Relaxed surfaces of Ba4GeP4 (P-43n)

Miller indices refer to the conventional cell with roughly a = 13.2 Å. A slab's termination, or an adsorbate's site, needn't be the most stable one. Unless it was free, the lattice is the bulk crystal's, which may come from another functional.

A (100) slab (32 Ba, 8 Ge and 32 P atoms), relaxed in r2SCAN+rVV10 with the first 31 atoms held:
72
Lattice="13.0962 0 0 0 13.0962 0 0 0 27.6009" pbc="T T F"
P 11.729 1.367 11.246
P 8.527 5.082 11.235
P 4.569 8.014 11.235
P 1.367 11.729 11.246
P 1.979 5.192 11.345
P 11.117 7.904 11.345
Ba 11.854 4.648 11.614
Ba 1.242 8.448 11.614
Ba 1.9 1.9 11.779
Ba 5.306 4.813 11.779
Ba 7.791 8.283 11.779
Ba 11.196 11.196 11.779
P 5.192 1.466 11.858
P 7.904 11.63 11.858
Ge 6.548 0 13.153
P 8.014 1.356 14.448
P 5.082 11.74 14.448
Ba 11.361 1.242 14.527
Ba 8.448 4.648 14.527
Ba 4.648 8.448 14.527
Ba 1.735 11.854 14.527
Ba 1.9 5.306 14.692
Ba 11.196 7.791 14.692
P 11.74 4.569 14.961
P 1.356 8.527 14.961
P 1.466 1.979 15.071
P 5.181 5.181 15.06
P 7.915 7.915 15.06
P 11.63 11.117 15.071
Ba 4.813 1.9 15.184
Ba 8.283 11.196 15.184
Ba 11.165 1.852 7.994
Ba 7.838 4.791 8.012
Ba 5.258 8.305 8.012
Ba 1.931 11.244 7.994
P 8.017 1.619 8.056
P 5.079 11.477 8.056
Ba 1.333 4.671 8.184
Ba 11.764 8.425 8.184
P 1.373 1.386 8.53
Ba 4.851 1.552 8.491
P 11.16 5.198 8.46
P 1.936 7.898 8.46
Ba 8.245 11.544 8.491
P 11.723 11.711 8.53
P 4.588 5.075 8.574
P 8.508 8.021 8.574
Ge 0 0 9.878
Ge 9.816 6.541 9.892
Ge 3.281 6.555 9.892
Ba 8.476 1.768 11.148
Ba 4.621 11.329 11.148
Ge 0.018 3.265 16.416
Ge 6.548 6.548 16.415
Ge 13.078 9.831 16.416
Ba 8.336 1.919 17.59
Ba 4.76 11.177 17.59
P 11.671 1.932 17.764
P 7.947 5.194 17.784
P 5.15 7.902 17.784
P 1.425 11.164 17.764
P 1.397 4.583 17.855
P 11.699 8.513 17.855
Ba 11.269 5.247 18.129
Ba 1.827 7.849 18.129
Ba 1.754 1.283 18.3
Ba 4.753 4.64 18.323
Ba 8.344 8.456 18.323
Ba 11.342 11.813 18.3
P 5.141 1.282 18.474
P 7.955 11.814 18.474
Ge 6.548 0 19.845

A (110) slab (64 Ba, 16 Ge and 64 P atoms), relaxed in r2SCAN+rVV10 with the first 90 atoms held:
144
Lattice="13.0962 0 0 0 18.5208 0 0 0 34.3208" pbc="T T F"
Ba 11.196 2.106 12.182
Ba 4.648 7.155 12.182
P 7.904 11.696 12.168
P 1.356 16.085 12.168
Ge 6.548 0 12.53
P 7.915 1.933 12.53
Ba 4.648 2.687 12.53
Ba 11.196 6.573 12.53
P 1.367 7.327 12.53
Ge 0 9.26 12.53
P 1.367 11.194 12.53
Ba 11.196 11.947 12.53
Ba 4.648 15.834 12.53
P 7.915 16.587 12.53
P 1.356 2.436 12.893
P 7.904 6.825 12.893
Ba 4.648 11.366 12.879
Ba 11.196 16.415 12.879
P 5.181 0 14.464
P 11.729 9.26 14.464
Ba 8.448 9.609 14.636
Ba 1.242 13.774 14.59
Ba 7.791 14.007 14.59
Ba 1.9 18.172 14.636
Ge 0 2.315 14.845
P 11.63 4.19 14.802
P 5.082 5.071 14.802
Ge 6.548 6.945 14.845
Ba 8.283 4.165 14.938
Ba 1.735 5.095 14.938
P 11.74 0.363 14.966
P 5.192 8.898 14.966
Ba 8.448 0 15.217
Ba 1.9 9.26 15.217
P 4.569 13.813 15.165
P 11.117 13.968 15.165
P 1.466 2.272 16.72
Ba 4.813 2.408 16.695
Ba 11.361 6.852 16.695
P 8.014 6.988 16.72
Ba 11.854 11.32 17.044
Ba 5.306 16.461 17.044
P 8.527 11.895 17.083
P 1.979 15.886 17.083
P 1.979 11.895 17.238
Ge 3.274 13.891 17.16
Ge 9.822 13.891 17.16
P 8.527 15.886 17.238
Ba 5.306 11.32 17.277
Ba 11.854 16.461 17.277
P 8.014 2.272 17.601
Ba 11.361 2.408 17.625
Ba 4.813 6.852 17.625
P 1.466 6.988 17.601
Ba 1.9 0 19.104
Ba 8.448 9.26 19.104
P 11.117 13.813 19.156
P 4.569 13.968 19.156
P 5.192 0.363 19.355
Ba 1.735 4.165 19.383
Ba 8.283 5.095 19.383
P 11.74 8.898 19.355
Ge 6.548 2.315 19.475
P 5.082 4.19 19.518
P 11.63 5.071 19.518
Ge 0 6.945 19.475
Ba 1.9 9.609 19.685
Ba 7.791 13.774 19.731
Ba 1.242 14.007 19.731
Ba 8.448 18.172 19.685
P 11.729 0 19.857
P 5.181 9.26 19.857
P 7.904 2.436 21.428
P 1.356 6.825 21.428
Ba 11.196 11.366 21.442
Ba 4.648 16.415 21.442
Ge 0 0 21.791
P 1.367 1.933 21.791
Ba 11.196 2.687 21.791
Ba 4.648 6.573 21.791
P 7.915 7.327 21.791
Ge 6.548 9.26 21.791
P 7.915 11.194 21.791
Ba 4.648 11.947 21.791
Ba 11.196 15.834 21.791
P 1.367 16.587 21.791
Ba 4.648 2.106 22.139
Ba 11.196 7.155 22.139
P 1.356 11.696 22.153
P 7.904 16.085 22.153
P 8.17 4.75 7.578
Ba 10.504 6.633 8.069
Ba 5.782 2.534 8.2
P 7.88 11.665 8.293
Ba 10.88 11.84 8.446
Ba 4.425 16.048 8.366
P 1.478 16.125 8.419
Ge 9.555 3.283 8.592
P 3.183 3.043 9.432
Ge 6.074 11.638 9.698
Ba 8.686 0.001 10.004
Ba 1.939 9.204 10.004
P 10.921 4.542 10.084
P 4.412 4.738 10.072
P 5.021 9.667 10.13
Ge 12.936 16.2 10.054
P 4.936 13.579 10.22
P 11.758 18.159 10.249
Ba 1.846 0.31 10.325
Ba 1.645 13.567 10.274
Ba 8.14 14.176 10.337
P 11.542 14.237 10.279
P 11.733 9.25 10.373
P 5.396 18.41 10.39
Ba 8.166 9.239 10.476
Ba 1.069 4.7 10.624
Ba 7.564 4.655 10.809
Ba 1.015 4.655 23.511
Ba 7.617 4.7 23.697
Ba 1.618 9.239 23.844
P 5.185 9.25 23.948
P 11.944 18.41 23.93
Ba 8.394 0.31 23.996
Ba 8.193 13.567 24.047
Ba 1.591 14.176 23.984
P 4.993 14.237 24.042
P 11.484 13.579 24.101
P 5.21 18.159 24.072
P 4.373 4.542 24.237
P 10.96 4.738 24.249
P 11.569 9.667 24.191
Ba 2.138 0.001 24.317
Ba 8.487 9.204 24.317
Ge 6.388 16.2 24.267
Ge 12.622 11.638 24.622
P 9.731 3.043 24.888
Ge 3.007 3.283 25.728
Ba 4.332 11.84 25.875
P 8.026 16.125 25.902
P 1.331 11.665 26.028
Ba 10.973 16.048 25.955
Ba 12.33 2.534 26.121
Ba 3.956 6.633 26.252
P 1.622 4.75 26.743

A (100) slab (32 Ba, 8 Ge and 32 P atoms), relaxed in r2SCAN+rVV10 with the first 20 atoms held:
72
Lattice="13.0962 0 0 0 13.0962 0 0 0 28.8962" pbc="T T F"
Ge 6.548 0 13.153
P 8.014 1.356 14.448
P 5.082 11.74 14.448
Ba 11.361 1.242 14.527
Ba 8.448 4.648 14.527
Ba 4.648 8.448 14.527
Ba 1.735 11.854 14.527
Ba 1.9 5.306 14.692
Ba 11.196 7.791 14.692
P 11.74 4.569 14.961
P 1.356 8.527 14.961
P 1.466 1.979 15.071
P 5.181 5.181 15.06
P 7.915 7.915 15.06
P 11.63 11.117 15.071
Ba 4.813 1.9 15.184
Ba 8.283 11.196 15.184
Ge 0 3.274 16.427
Ge 6.548 6.548 16.427
Ge 0 9.822 16.427
Ba 11.13 1.847 7.968
Ba 7.917 4.7 8.016
P 7.939 1.478 8.059
Ba 5.339 8.032 8.069
Ba 1.684 11.186 8.055
Ba 1.296 4.668 8.191
Ba 11.759 8.347 8.164
P 1.997 7.932 8.431
P 1.467 1.322 8.49
P 11.16 5.169 8.46
P 8.495 8.013 8.533
P 11.744 11.684 8.513
Ba 4.847 1.845 8.615
P 4.615 5.074 8.574
Ba 8.538 11.531 8.581
Ge 0.013 0.036 9.868
Ge 9.804 6.541 9.892
Ge 3.259 6.55 9.912
P 11.739 1.374 11.196
Ba 8.466 1.772 11.151
P 8.516 5.1 11.244
P 4.599 8.028 11.2
P 1.376 11.706 11.2
P 1.965 5.186 11.324
P 11.137 7.916 11.31
Ba 4.594 11.342 11.304
Ba 11.843 4.652 11.639
Ba 1.218 8.438 11.642
P 5.174 1.435 11.798
Ba 1.93 1.896 11.785
Ba 5.319 4.812 11.826
Ba 7.825 8.312 11.796
Ba 11.198 11.203 11.8
P 7.859 11.627 11.771
Ba 4.584 11.003 17.642
Ba 8.327 1.931 17.672
P 11.679 1.941 17.745
P 1.389 11.159 17.742
P 1.398 4.59 17.839
P 7.977 5.248 17.78
P 5.112 7.854 17.754
P 11.689 8.504 17.835
Ba 11.245 5.266 18.142
Ba 1.792 7.819 18.192
P 5.225 1.468 18.27
Ba 4.761 4.648 18.344
Ba 11.348 11.835 18.302
P 8.078 11.899 18.329
Ba 1.81 1.247 18.361
Ba 8.245 8.519 18.412
Ge 6.311 12.899 19.47
P 5.024 11.71 20.724

A (210) slab (64 Ba, 16 Ge and 64 P atoms), relaxed in r2SCAN+rVV10 with the first 52 atoms held:
144
Lattice="13.0962 0 0 0 29.2839 0 0 0 27.2521" pbc="T T F"
P 1.367 7.691 11.44
Ba 8.283 0.262 11.502
P 8.527 22.367 11.533
Ba 5.306 22.974 11.531
P 5.082 1.163 11.659
Ba 11.196 8.406 11.678
Ba 1.735 1.144 11.796
Ba 4.648 7.744 11.825
Ba 11.854 22.901 11.752
P 5.181 15.253 11.923
Ba 1.9 15.638 11.869
Ge 6.548 2.928 12.293
P 1.356 12.446 12.643
P 1.466 27.186 12.593
Ba 4.813 27.323 12.613
P 11.729 5.245 12.663
P 11.117 19.794 12.697
P 4.569 19.942 12.746
Ba 8.448 5.522 12.936
Ba 4.648 12.093 12.907
P 5.192 4.743 13.025
P 7.915 12.808 13.145
Ba 7.791 19.575 13.23
Ba 1.242 19.796 13.304
Ba 1.9 5.007 13.377
Ba 11.196 12.534 13.422
P 8.014 26.908 13.429
Ba 11.361 27.029 13.495
Ge 6.548 14.642 13.757
Ba 11.361 2.255 14.018
P 8.014 2.376 14.085
Ba 11.196 16.75 14.092
Ba 1.9 24.277 14.136
Ba 1.242 9.488 14.21
Ba 7.791 9.709 14.283
P 7.915 16.476 14.368
P 5.192 24.541 14.489
Ba 4.648 17.191 14.606
Ba 8.448 23.762 14.577
P 4.569 9.342 14.768
P 11.117 9.49 14.817
Ba 4.813 1.961 14.901
P 1.466 2.098 14.92
P 1.356 16.838 14.871
P 11.729 24.039 14.851
Ge 6.548 26.356 15.221
Ba 1.9 13.646 15.644
P 5.181 14.031 15.591
Ba 4.648 21.54 15.689
Ba 1.735 28.14 15.718
Ba 11.854 6.383 15.762
Ba 11.196 20.878 15.835
Ge 6.758 25.985 7.948
Ba 11.152 13.771 8.336
Ba 11.239 28.148 8.344
Ba 1.73 6.594 8.417
P 5.217 6.93 8.533
P 7.968 13.961 8.533
Ba 1.247 21.105 8.546
Ba 7.808 21.329 8.533
P 7.962 27.888 8.471
Ba 8.418 6.146 8.758
Ba 4.838 28.768 8.853
P 11.704 6.39 9.022
Ba 4.935 13.661 8.992
P 4.572 21.06 8.997
P 11.153 21.146 9.027
P 1.437 28.458 9.031
P 1.4 13.748 9.058
Ge 6.217 8.757 9.368
Ba 2.03 25.387 9.767
P 5.266 25.803 9.769
Ba 4.692 3.985 9.939
P 5.02 10.585 9.928
Ba 1.617 10.651 9.884
Ba 11.318 3.301 10.013
Ba 11.836 18.107 9.971
Ba 5.258 18.101 10.086
P 1.445 4.078 10.232
Ba 8.309 11.457 10.24
P 8.455 18.709 10.183
P 11.617 11.381 10.344
P 1.924 18.643 10.339
P 11.83 25.888 10.34
P 7.91 3.477 10.4
Ba 8.612 25.473 10.638
Ge 13.091 13.206 10.836
Ge 9.846 20.493 10.841
Ge 0.077 27.791 10.818
Ge 13.066 5.849 10.861
Ge 3.286 20.527 10.865
P 7.872 8.272 10.98
Ba 8.441 15.552 11.163
P 11.61 0.291 11.3
P 11.725 15.09 11.319
P 1.954 22.452 11.398
P 5.083 28.091 15.923
P 8.494 6.904 15.995
Ba 5.283 6.247 16.093
P 1.955 6.831 16.131
P 1.378 21.551 16.15
P 11.64 28.95 16.131
Ba 8.313 28.966 16.126
P 11.724 14.195 16.19
Ba 8.443 13.74 16.347
P 7.869 21.004 16.52
Ge 3.286 8.761 16.647
Ge 0.047 1.484 16.684
Ge 9.832 8.775 16.655
Ge 13.089 16.077 16.676
Ge 13.075 23.42 16.659
Ba 8.428 3.761 17.127
P 7.934 25.746 17.076
P 11.808 3.379 17.153
P 1.915 10.644 17.168
P 11.615 17.899 17.171
P 8.461 10.603 17.3
Ba 8.311 17.826 17.276
P 1.459 25.187 17.276
Ba 5.239 11.202 17.407
Ba 11.827 11.168 17.534
Ba 11.343 25.984 17.512
Ba 1.62 18.621 17.646
P 5.022 18.694 17.584
Ba 4.703 25.329 17.607
P 5.269 3.417 17.666
Ba 2.081 3.837 17.706
Ge 6.218 20.523 18.143
P 1.339 0.797 18.505
P 11.135 8.147 18.487
P 4.562 8.262 18.537
P 1.395 15.523 18.455
Ba 4.937 15.621 18.525
P 11.704 22.895 18.493
Ba 5.01 0.665 18.826
Ba 8.428 23.124 18.751
P 8.068 1.245 18.873
Ba 7.8 8.072 18.97
Ba 1.238 8.171 18.962
P 7.967 15.323 18.985
P 5.225 22.351 18.979
Ba 11.169 1.053 19.128
Ba 1.735 22.694 19.122
Ba 11.152 15.504 19.176

A (211) slab (64 Ba, 16 Ge and 64 P atoms), relaxed in r2SCAN+rVV10 with the first 72 atoms held:
144
Lattice="18.5208 0 0 0 22.6832 0 0 0 29.1211" pbc="T T F"
Ba 13.774 2.399 12.084
Ba 4.747 13.741 12.084
P 13.968 8.048 12.164
P 4.552 19.39 12.164
Ge 9.26 0 12.259
Ba 5.095 2.968 12.285
Ba 9.26 3.291 12.259
Ge 13.891 5.671 12.259
P 9.26 8.974 12.259
Ge 9.26 11.342 12.259
Ba 13.426 14.31 12.285
Ba 9.26 14.632 12.259
Ge 4.63 17.012 12.259
P 9.26 20.315 12.259
P 4.19 8.64 12.373
P 14.331 19.982 12.373
Ba 18.172 2.816 12.594
P 0.363 8.57 12.558
Ba 0.348 14.158 12.594
P 18.158 19.912 12.558
P 2.436 1.079 13.156
Ba 6.852 6.939 13.246
P 16.085 12.421 13.156
Ba 11.668 18.281 13.246
P 7.327 0.789 13.375
P 11.194 0.789 13.375
P 7.327 12.131 13.375
P 11.194 12.131 13.375
P 16.085 0.487 13.575
Ge 2.315 9.451 13.595
P 2.436 11.828 13.575
Ge 16.206 20.793 13.595
Ba 2.408 6.179 13.784
Ba 16.113 17.521 13.784
Ba 11.32 6.939 13.85
Ba 7.201 18.281 13.85
Ba 16.461 6.749 13.985
Ba 2.06 18.09 13.985
P 13.813 4.789 14.468
Ba 13.774 10.377 14.462
P 4.708 16.131 14.468
Ba 4.747 21.719 14.462
Ba 18.172 10.719 15.026
Ba 0.348 22.061 15.026
P 5.071 4.789 15.096
P 8.898 4.987 15.092
Ba 5.095 10.377 15.066
P 13.45 16.131 15.096
P 9.623 16.328 15.092
Ba 13.426 21.719 15.066
P 0 4.57 15.373
Ba 9.26 10.245 15.361
P 0 15.911 15.373
Ba 9.26 21.586 15.361
Ba 11.366 2.968 15.852
P 2.272 8.767 15.875
Ba 7.155 14.31 15.852
P 16.249 20.109 15.875
Ba 2.687 2.684 16.054
Ba 15.834 2.684 16.054
Ba 2.687 14.025 16.054
Ba 15.834 14.025 16.054
Ba 7.155 2.399 16.255
Ge 6.945 5.671 16.268
Ba 11.366 13.741 16.255
Ge 11.575 17.012 16.268
P 6.988 8.048 16.383
P 11.533 19.39 16.383
P 15.886 8.767 16.503
P 2.635 20.109 16.503
P 11.895 8.64 16.592
P 6.626 19.982 16.592
Ba 2.275 2.912 8.27
Ba 16.246 14.253 8.27
Ba 13.84 6.266 9.347
Ba 4.681 17.607 9.347
P 4.193 0.978 9.8
P 14.328 12.32 9.8
P 0.383 1.07 9.867
P 18.137 12.412 9.867
P 9.352 0.832 10.112
P 9.168 12.174 10.112
Ba 11.833 10.476 10.606
Ba 6.688 21.818 10.606
Ba 1.903 10.437 10.66
Ba 16.618 21.778 10.66
Ba 6.813 10.194 10.795
Ba 11.708 21.536 10.795
Ge 2.344 1.815 11.014
Ba 16.342 9.952 10.986
Ge 16.177 13.156 11.014
Ba 2.179 21.294 10.986
P 2.385 4.159 11.057
P 16.136 15.501 11.057
P 15.777 4.826 11.175
P 11.892 4.948 11.214
P 2.744 16.168 11.175
P 6.629 16.289 11.214
P 4.736 0.498 17.429
P 13.784 11.84 17.429
Ge 18.513 3.821 17.548
Ba 18.483 7.064 17.52
Ge 0.008 15.163 17.548
Ba 0.038 18.406 17.52
Ba 4.216 6.583 17.631
Ge 13.874 9.456 17.557
Ba 14.305 17.925 17.631
Ge 4.647 20.798 17.557
P 13.366 1.047 17.684
Ba 14.023 6.261 17.723
P 5.155 12.389 17.684
Ba 4.497 17.602 17.723
P 0.144 1.488 17.793
Ba 9.682 6.524 17.793
P 18.377 12.829 17.793
Ba 8.839 17.866 17.793
P 9.508 0.932 17.911
P 9.013 12.274 17.911
P 6.98 4.918 18.488
P 11.541 16.26 18.488
P 1.873 4.775 18.652
P 16.648 16.116 18.652
P 11.606 4.226 18.84
P 16.568 4.504 18.772
P 6.914 15.567 18.84
P 1.953 15.846 18.772
Ge 11.473 1.842 18.856
Ge 7.048 13.184 18.856
Ba 16.258 10.787 19.012
Ba 2.262 22.129 19.012
Ba 6.758 10.096 19.074
Ba 11.763 21.437 19.074
Ba 11.533 10.606 19.243
Ba 6.988 21.947 19.243
P 13.957 8.774 19.78
P 4.563 20.115 19.78
Ba 14.097 2.789 20.213
Ba 4.424 14.131 20.213
Ba 9.026 3.188 20.26
Ba 9.495 14.529 20.26
Ba 0.213 3.193 20.487
Ba 18.308 14.534 20.487
P 11.471 1.157 21.074
P 7.05 12.499 21.074
